Relaxed crystal structures

CoFe3O6 (R3), relaxed in PBE:
{"group": "R3", "cell": {"a": 4.952, "c": 13.721}, "sites": [["Co", "3a", 0, 0, 0.152], ["Fe", "3a", 0, 0, 0.3573], ["Fe", "3a", 0, 0, 0.6349], ["Fe", "3a", 0, 0, 0.842], ["O", "9b", 0.3068, 0.0032, 0.24], ["O", "9b", 0.6791, -0.0166, 0.746]]}

Fe5Sc3O12 (P1), relaxed in PBE:
{"group": "P1", "cell": {"a": 5.18, "b": 8.987, "c": 5.556, "alpha": 122.49, "beta": 89.95, "gamma": 89.98}, "sites": [["Sc", "1a", 0, 0.147, 0.441], ["Sc", "1a", 0.501, 0.6576, 0.4404], ["Sc", "1a", 0.4984, 0.3645, 0.5735], ["Fe", "1a", 0.0033, 0.3686, 0.0838], ["Fe", "1a", 0.4975, 0.865, 0.0795], ["Fe", "1a", -0.0024, 0.6543, 0.9358], ["Fe", "1a", 0.5019, 0.1459, 0.9324], ["Fe", "1a", 0.0019, 0.8628, 0.5739], ["O", "1a", 0.3029, 0.2527, 0.762], ["O", "1a", 0.8189, 0.7612, 0.755], ["O", "1a", 0.8393, 0.0921, 0.7525], ["O", "1a", 0.3484, 0.6147, 0.7646], ["O", "1a", 0.8577, 0.4121, 0.7604], ["O", "1a", 0.3359, 0.9155, 0.7584], ["O", "1a", 0.1925, 0.2624, 0.2579], ["O", "1a", 0.7042, 0.7656, 0.2521], ["O", "1a", 0.6581, 0.4081, 0.2528], ["O", "1a", 0.1644, 0.9012, 0.2601], ["O", "1a", 0.1398, 0.6047, 0.259], ["O", "1a", 0.6412, 0.1014, 0.2531]]}
